Relaxed structures: Si0.96875Ge0.03125/Si0.375Ge0.625 on Si(001)

Each layer is strained to the substrate's lattice, and an alloy is one quasirandom cell.

A superlattice of the two layers (Ge29Si67), relaxed in r2SCAN:
96
Lattice="7.682 0 0 0 7.682 0 0 0 33.2916" pbc="T T T"
Si 7.674 3.842 0.682
Si 3.847 3.865 0.668
Si 3.844 7.657 0.675
Si 7.678 7.679 0.689
Si 1.923 0.001 2.025
Si 1.923 3.839 2.024
Si 5.758 3.851 2.037
Si 5.758 7.672 2.038
Si 1.923 1.917 3.386
Si 5.759 1.92 3.389
Si 1.92 5.765 3.384
Si 5.761 5.761 3.406
Si 0.003 1.917 4.747
Si 3.838 1.917 4.751
Si 0.006 5.765 4.754
Si 3.834 5.765 4.754
Si 0.002 0.001 6.119
Si 3.84 0 6.12
Si 0.025 3.839 6.098
Si 3.817 3.84 6.1
Si 1.92 0.001 7.481
Si 5.762 0 7.482
Si 1.92 3.84 7.48
Ge 5.762 3.841 7.481
Si 1.921 1.92 8.842
Si 1.921 5.762 8.842
Si 5.762 1.897 8.864
Si 5.762 5.785 8.864
Si 0.006 1.917 10.211
Si 3.836 1.917 10.211
Si 0.005 5.765 10.211
Si 3.837 5.765 10.212
Si 0.006 0.001 11.573
Si 3.836 0.001 11.574
Si 0.002 3.841 11.568
Si 3.84 3.84 11.57
Si 1.92 0 12.936
Si 5.763 0.003 12.926
Si 1.92 3.842 12.936
Si 5.763 3.839 12.927
Si 1.918 1.917 14.295
Si 5.766 1.921 14.292
Si 1.919 5.766 14.299
Si 5.764 5.762 14.279
Si 3.841 1.916 15.647
Si 3.852 5.767 15.644
Si 7.672 5.767 15.646
Si 0.002 1.917 15.659
Si 3.865 -0.001 17.01
Si 0 3.849 16.993
Si 3.844 3.843 16.984
Si 7.66 7.676 17.019
Si 5.759 0.016 18.394
Ge 5.76 3.822 18.389
Ge 1.925 3.874 18.387
Ge 1.924 7.65 18.401
Ge 1.92 1.927 19.816
Si 5.761 1.897 19.786
Si 1.946 5.755 19.839
Ge 5.736 5.786 19.82
Ge 3.876 1.922 21.222
Ge 7.646 1.923 21.229
Ge 0.025 5.758 21.239
Si 3.819 5.758 21.231
Ge 3.835 7.659 22.647
Ge 0.005 0.004 22.686
Ge 7.656 3.837 22.707
Ge 3.866 3.863 22.668
Ge 1.934 0.028 24.134
Ge 1.933 3.814 24.134
Si 5.748 3.848 24.11
Ge 5.749 7.674 24.108
Ge 5.73 1.947 25.532
Ge 5.733 5.734 25.539
Si 1.95 1.917 25.563
Ge 1.946 5.765 25.569
Ge 0.021 1.921 26.961
Si 3.821 1.921 26.96
Si 3.853 5.762 26.982
Ge 7.668 5.762 26.986
Si 3.866 0.005 28.33
Si 3.837 3.837 28.316
Si 7.656 0.003 28.379
Si 0.003 3.839 28.365
Si 5.748 0.025 29.738
Ge 5.749 3.813 29.736
Ge 1.933 3.873 29.745
Ge 1.933 7.651 29.737
Si 5.754 1.895 31.14
Ge 1.925 1.918 31.163
Si 1.952 5.764 31.184
Ge 5.728 5.787 31.154
Ge 3.873 1.916 32.585
Ge 7.648 1.915 32.575
Ge 0.019 5.765 32.571
Si 3.823 5.765 32.581
